Relaxed structures from a DFT study of Ru substituting for Al at the Σ7 (321)[-111] symmetric tilt grain boundary in CsCl-type RuAl

They can include metastable forms and reference structures, such as a clean host or a free molecule. Learned potentials proposed many of the starting structures, and made any amorphous part.

A slab (Al89Ru91, net moment 9.7 μB), relaxed in r2SCAN with the first 24 atoms held:
180
Lattice="8.6113 -6.4441 0 6.889 6.4441 0 0 0 36.19" pbc="T T F"
Al 6.046 -1.102 15.931
Al 11.212 -1.102 15.931
Al 7.768 5.342 15.931
Ru 3.434 -1.059 16.024
Ru 8.601 -1.059 16.024
Ru 13.768 -1.059 16.024
Ru 1.659 0.991 17.229
Ru 6.826 0.991 17.229
Ru 11.992 0.991 17.229
Al 7.652 -5.491 17.29
Al 4.207 0.953 17.29
Al 9.374 0.953 17.29
Ru 6.867 -3.093 17.421
Ru 12.033 -3.093 17.421
Ru 8.589 3.351 17.421
Al 4.282 -3.061 17.555
Al 9.449 -3.061 17.555
Al 6.005 3.383 17.555
Ru 3.332 -0.911 18.633
Ru 8.499 -0.911 18.633
Ru 13.665 -0.911 18.633
Al 5.945 -0.894 18.704
Al 11.111 -0.894 18.704
Al 7.667 5.55 18.704
Al 7.631 -5.663 6.506
Al 4.186 0.781 6.506
Al 9.353 0.781 6.506
Ru 1.624 0.767 6.578
Ru 6.791 0.767 6.578
Ru 11.957 0.767 6.578
Ru 5.246 -1.435 7.225
Ru 10.412 -1.435 7.225
Ru 6.968 5.009 7.225
Al 2.676 -1.514 7.281
Al 7.843 -1.514 7.281
Al 13.01 -1.514 7.281
Ru 8.778 -3.811 7.876
Ru 5.334 2.633 7.876
Ru 10.501 2.633 7.876
Al 6.173 -3.741 7.994
Al 11.34 -3.741 7.994
Al 7.895 2.703 7.994
Ru 3.468 0.365 8.843
Ru 8.635 0.365 8.843
Ru 13.802 0.365 8.843
Al 0.883 0.329 8.906
Al 6.05 0.329 8.906
Al 11.217 0.329 8.906
Ru 6.952 -1.952 9.628
Ru 12.119 -1.952 9.628
Al 4.36 -1.943 9.615
Al 9.527 -1.943 9.614
Al 6.082 4.501 9.615
Ru 8.674 4.492 9.628
Al 7.852 -4.229 10.344
Al 4.407 2.216 10.344
Al 9.574 2.216 10.344
Ru 10.421 -4.228 10.375
Ru 6.976 2.216 10.375
Ru 12.143 2.216 10.375
Al 2.618 -0.106 11.22
Ru 5.199 -0.101 11.215
Al 7.785 -0.106 11.22
Ru 10.366 -0.101 11.215
Al 12.952 -0.106 11.22
Ru 6.921 6.343 11.215
Ru 3.467 -2.402 12.016
Al 6.038 -2.399 12.049
Ru 8.633 -2.402 12.016
Al 11.204 -2.399 12.049
Ru 5.189 4.042 12.016
Al 7.76 4.045 12.049
Al 9.552 -4.683 12.732
Al 6.108 1.761 12.733
Al 11.275 1.761 12.733
Ru 6.962 -4.679 12.75
Ru 3.517 1.765 12.75
Ru 8.684 1.765 12.751
Ru 1.737 -0.558 13.602
Al 4.332 -0.572 13.589
Ru 6.904 -0.559 13.602
Al 9.499 -0.572 13.589
Ru 12.071 -0.558 13.602
Al 14.666 -0.572 13.589
Al 7.702 -2.863 14.444
Al 4.257 3.581 14.444
Al 9.424 3.582 14.444
Ru 5.109 -2.897 14.514
Ru 10.276 -2.897 14.514
Ru 6.831 3.547 14.514
Al 2.778 1.297 15.032
Al 7.944 1.297 15.032
Al 13.111 1.297 15.031
Ru 8.771 -5.151 15.141
Ru 5.325 1.293 15.141
Ru 10.493 1.294 15.142
Ru 8.639 -4.95 19.433
Ru 5.196 1.495 19.434
Ru 10.362 1.496 19.433
Al 2.628 1.492 19.509
Al 7.795 1.493 19.509
Al 12.96 1.491 19.51
Ru 5.066 -2.689 20.149
Ru 10.235 -2.689 20.148
Ru 6.79 3.754 20.148
Al 7.635 -2.709 20.163
Al 4.194 3.738 20.172
Al 9.36 3.738 20.171
Ru 1.689 -0.38 21.027
Al 4.283 -0.36 21.032
Ru 6.855 -0.378 21.028
Al 9.451 -0.357 21.028
Ru 12.022 -0.379 21.028
Al 14.616 -0.36 21.03
Ru 6.866 -4.511 21.834
Al 9.452 -4.524 21.838
Ru 3.422 1.934 21.832
Al 6.007 1.924 21.844
Ru 8.589 1.935 21.832
Al 11.174 1.922 21.843
Ru 3.394 -2.218 22.576
Al 5.964 -2.222 22.57
Ru 8.557 -2.218 22.561
Al 11.135 -2.221 22.577
Ru 5.115 4.228 22.578
Al 7.686 4.22 22.573
Ru 8.582 -6.361 23.433
Al 2.561 0.081 23.416
Ru 5.14 0.087 23.437
Al 7.729 0.084 23.421
Ru 10.305 0.084 23.43
Al 12.891 0.081 23.423
Ru 10.31 -4.07 24.21
Al 7.735 -4.049 24.217
Al 4.286 2.4 24.213
Ru 6.868 2.377 24.222
Al 9.453 2.387 24.217
Ru 12.033 2.382 24.221
Al 9.4 -1.782 24.934
Al 4.248 -1.769 24.977
Ru 6.827 -1.763 24.967
Ru 11.987 -1.756 24.993
Al 5.97 4.679 24.973
Ru 8.553 4.679 24.968
Ru 3.445 0.544 25.81
Ru 8.622 0.528 25.831
Al 0.867 0.556 25.845
Al 11.2 0.553 25.833
Ru 13.772 0.557 25.822
Al 6.044 0.552 25.854
Al 6.02 -3.597 26.607
Ru 8.617 -3.597 26.611
Al 11.177 -3.621 26.574
Ru 5.156 2.836 26.599
Al 7.737 2.835 26.603
Ru 10.325 2.831 26.597
Al 2.526 -1.329 27.282
Al 7.67 -1.335 27.27
Al 12.898 -1.313 27.301
Ru 5.107 -1.294 27.363
Ru 10.293 -1.301 27.39
Ru 6.847 5.148 27.352
Al 7.791 -5.424 28.208
Al 4.384 1.029 28.198
Al 9.539 1.071 28.237
Ru 1.822 0.976 28.332
Ru 12.11 0.956 28.327
Ru 6.993 0.983 28.351
Al 4.327 -3.175 28.934
Ru 12.008 -3.06 28.935
Al 6.011 3.293 28.943
Al 9.471 -3.216 29.017
Ru 6.9 -3.089 28.991
Ru 8.601 3.365 28.986
Ru 3.256 -0.896 29.622
Ru 8.432 -0.899 29.591
Al 5.815 -0.878 29.713
Ru 10.91 -0.914 29.711
Ru 13.586 -0.888 29.658
Al 7.53 5.579 29.703

A slab (Al89Ru91, net moment 9.9 μB), relaxed in r2SCAN with the first 24 atoms held:
180
Lattice="8.6113 -6.4441 0 6.889 6.4441 0 0 0 36.19" pbc="T T F"
Al 6.046 -1.102 15.931
Al 11.212 -1.102 15.931
Al 7.768 5.342 15.931
Ru 3.434 -1.059 16.024
Ru 8.601 -1.059 16.024
Ru 13.768 -1.059 16.024
Ru 1.659 0.991 17.229
Ru 6.826 0.991 17.229
Ru 11.992 0.991 17.229
Al 7.652 -5.491 17.29
Al 4.207 0.953 17.29
Al 9.374 0.953 17.29
Ru 6.867 -3.093 17.421
Ru 12.033 -3.093 17.421
Ru 8.589 3.351 17.421
Al 4.282 -3.061 17.555
Al 9.449 -3.061 17.555
Al 6.005 3.383 17.555
Ru 3.332 -0.911 18.633
Ru 8.499 -0.911 18.633
Ru 13.665 -0.911 18.633
Al 5.945 -0.894 18.704
Al 11.111 -0.894 18.704
Al 7.667 5.55 18.704
Al 14.466 0.768 6.424
Al 4.159 0.755 6.488
Al 9.346 0.762 6.502
Ru 1.573 0.706 6.573
Ru 6.767 0.782 6.594
Ru 11.925 0.774 6.578
Ru 10.396 -1.473 7.246
Ru 5.239 -1.44 7.222
Al 2.691 -1.527 7.284
Al 7.821 -1.514 7.283
Ru 12.998 -1.471 7.269
Ru 6.954 5.033 7.254
Ru 5.341 2.636 7.848
Ru 8.765 -3.832 7.87
Al 11.337 -3.768 7.932
Ru 10.499 2.629 7.886
Al 6.17 -3.744 7.972
Al 7.911 2.709 7.997
Ru 3.484 0.369 8.839
Ru 8.632 0.362 8.844
Ru 13.808 0.353 8.814
Al 6.056 0.313 8.912
Al 11.199 0.33 8.897
Al 0.914 0.351 8.931
Ru 6.945 -1.96 9.628
Ru 12.118 -1.961 9.585
Al 4.36 -1.946 9.618
Al 9.504 -1.943 9.626
Al 6.091 4.497 9.635
Ru 8.673 4.497 9.631
Al 9.575 2.213 10.347
Al 7.874 -4.205 10.365
Ru 10.446 -4.198 10.37
Al 4.414 2.204 10.351
Ru 6.974 2.22 10.367
Ru 12.158 2.203 10.359
Al 2.619 -0.098 11.219
Ru 5.201 -0.105 11.218
Al 7.786 -0.108 11.22
Ru 10.376 -0.116 11.209
Al 12.951 -0.11 11.217
Ru 6.915 6.355 11.209
Ru 3.47 -2.403 12.014
Ru 8.634 -2.397 12.028
Ru 5.178 4.044 12.004
Al 6.038 -2.403 12.051
Al 11.196 -2.402 12.086
Al 7.759 4.047 12.052
Al 9.555 -4.68 12.731
Al 6.108 1.763 12.73
Ru 8.684 1.764 12.747
Al 11.275 1.758 12.724
Ru 6.96 -4.682 12.75
Ru 3.518 1.762 12.755
Ru 1.735 -0.556 13.599
Al 4.331 -0.574 13.589
Ru 6.904 -0.558 13.603
Al 9.501 -0.565 13.591
Ru 12.073 -0.556 13.605
Al 14.666 -0.574 13.585
Al 7.697 -2.864 14.446
Al 4.257 3.581 14.447
Al 9.422 3.584 14.439
Ru 5.107 -2.898 14.516
Ru 10.272 -2.899 14.524
Ru 6.829 3.548 14.51
Al 2.778 1.293 15.033
Al 7.945 1.299 15.031
Al 13.113 1.297 15.033
Ru 8.771 -5.152 15.141
Ru 5.327 1.292 15.142
Ru 10.494 1.297 15.142
Ru 8.64 -4.948 19.433
Ru 5.195 1.496 19.433
Ru 10.361 1.495 19.434
Al 2.627 1.492 19.509
Al 7.794 1.492 19.509
Al 12.96 1.492 19.509
Ru 5.068 -2.689 20.148
Ru 10.235 -2.69 20.148
Ru 6.791 3.755 20.148
Al 7.638 -2.707 20.17
Al 4.193 3.737 20.17
Al 9.36 3.737 20.17
Ru 1.688 -0.379 21.029
Al 4.283 -0.359 21.029
Ru 6.855 -0.379 21.029
Al 9.45 -0.359 21.029
Ru 12.022 -0.379 21.029
Al 14.616 -0.358 21.029
Ru 6.865 -4.51 21.832
Al 9.451 -4.52 21.842
Ru 3.421 1.934 21.833
Al 6.007 1.924 21.842
Ru 8.588 1.934 21.832
Al 11.174 1.924 21.842
Ru 3.393 -2.215 22.574
Al 5.965 -2.223 22.574
Ru 8.56 -2.215 22.574
Al 11.132 -2.223 22.574
Ru 5.115 4.229 22.574
Al 7.687 4.221 22.574
Ru 8.581 -6.359 23.431
Al 2.557 0.083 23.42
Ru 5.136 0.085 23.431
Al 7.723 0.083 23.42
Ru 10.303 0.085 23.431
Al 12.89 0.083 23.42
Al 7.729 -4.051 24.211
Ru 10.307 -4.064 24.221
Al 4.285 2.393 24.211
Ru 6.863 2.38 24.221
Al 9.451 2.393 24.211
Ru 12.03 2.38 24.221
Al 4.249 -1.766 24.972
Ru 6.831 -1.765 24.973
Al 9.416 -1.766 24.972
Ru 11.997 -1.765 24.973
Al 5.971 4.678 24.972
Ru 8.553 4.679 24.973
Al 0.865 0.547 25.844
Ru 3.437 0.548 25.814
Al 6.031 0.547 25.844
Ru 8.603 0.548 25.814
Al 11.198 0.547 25.844
Ru 13.77 0.548 25.814
Al 6.013 -3.605 26.609
Ru 8.6 -3.61 26.594
Al 11.179 -3.605 26.61
Ru 5.156 2.834 26.594
Al 7.735 2.839 26.61
Ru 10.323 2.834 26.594
Al 2.517 -1.329 27.286
Al 7.684 -1.329 27.286
Al 12.851 -1.329 27.286
Ru 5.104 -1.295 27.356
Ru 10.271 -1.295 27.356
Ru 6.826 5.149 27.356
Al 7.804 -5.404 28.2
Al 4.36 1.04 28.2
Al 9.527 1.04 28.2
Ru 1.802 0.968 28.323
Ru 6.968 0.968 28.323
Ru 12.135 0.968 28.323
Al 4.336 -3.182 28.936
Al 9.503 -3.182 28.936
Al 6.059 3.262 28.936
Ru 6.903 -3.088 28.988
Ru 12.069 -3.088 28.988
Ru 8.625 3.356 28.988
Ru 3.262 -0.9 29.62
Ru 8.429 -0.9 29.62
Ru 13.596 -0.9 29.62
Al 5.822 -0.876 29.695
Al 10.989 -0.876 29.695
Al 7.545 5.568 29.695
